Relaxed structures from a DFT study of gaseous SbEtCl2; name: dichloro(ethyl)antimony

They can include metastable forms and fragments. An ion may have rearranged or come apart. Learned potentials proposed many of the starting structures.

The neutral form of SbEtCl2 (2 C, 2 Cl, 5 H and 1 Sb atoms, singlet), relaxed in ωB97X-D3(BJ):
10
pbc="F F F"
Sb 0.736 -0.249 -1.85
C -0.338 0.119 1.048
C -0.751 0.276 -0.41
H -0.067 -0.915 1.269
H 0.523 0.749 1.281
H -1.158 0.405 1.711
H -1.026 1.309 -0.643
H -1.615 -0.352 -0.654
Cl 2.46 0.98 -0.857
Cl 1.236 -2.323 -0.894

The cation of SbEtCl2 (2 C, 2 Cl, 5 H and 1 Sb atoms, charge +1, doublet), relaxed in ωB97X-D3(BJ):
10
pbc="F F F"
Sb 0.814 -0.281 -1.695
C -0.367 0.117 1.064
C -0.858 0.314 -0.349
H -0.139 -0.925 1.29
H 0.486 0.749 1.307
H -1.199 0.421 1.714
H -1.036 1.346 -0.654
H -1.662 -0.346 -0.673
Cl 2.568 0.959 -0.995
Cl 1.392 -2.356 -1.009

The anion of SbEtCl2 (2 C, 2 Cl, 5 H and 1 Sb atoms, charge -1, doublet), relaxed in ωB97X-D3(BJ):
10
pbc="F F F"
Sb -1.559 -0.659 1.019
C 0.509 0.541 -0.903
C 0.46 -0.219 0.419
H 1.539 0.778 -1.198
H 0.06 -0.055 -1.703
H -0.041 1.483 -0.827
H 0.976 -1.178 0.34
H 0.898 0.37 1.227
Cl -1.337 -2.762 -0.516
Cl -1.506 1.701 2.142

The neutral form of SbEtCl (2 C, 1 Cl, 5 H and 1 Sb atoms, doublet), relaxed in ωB97X-D3(BJ):
9
pbc="F F F"
Sb -0.082 -0.091 2.175
C -0.145 -0.436 -0.887
C -0.452 0.61 0.183
H -0.324 -0.036 -1.889
H 0.899 -0.751 -0.833
H -0.769 -1.325 -0.766
H -1.502 0.917 0.154
H 0.156 1.508 0.044
Cl 2.218 -0.396 1.819

The cation of SbEtCl (2 C, 1 Cl, 5 H and 1 Sb atoms, charge +1, singlet), relaxed in ωB97X-D3(BJ):
9
pbc="F F F"
Sb -0.287 -0.548 1.736
C -0.109 -0.378 -0.822
C -0.407 0.796 0.14
H -0.839 -0.439 -1.629
H 0.912 -0.341 -1.199
H -0.184 -1.416 -0.365
H -1.402 1.215 0.015
H 0.357 1.566 0.14
Cl 1.96 -0.455 1.983

The anion of SbEtCl (2 C, 1 Cl, 5 H and 1 Sb atoms, charge -1, singlet), relaxed in ωB97X-D3(BJ):
9
pbc="F F F"
Sb -0.128 -0.106 2.219
C -0.16 -0.435 -0.902
C -0.446 0.598 0.184
H -0.302 -0.033 -1.917
H 0.871 -0.789 -0.82
H -0.811 -1.307 -0.784
H -1.496 0.919 0.152
H 0.166 1.491 0.036
Cl 2.305 -0.337 1.832
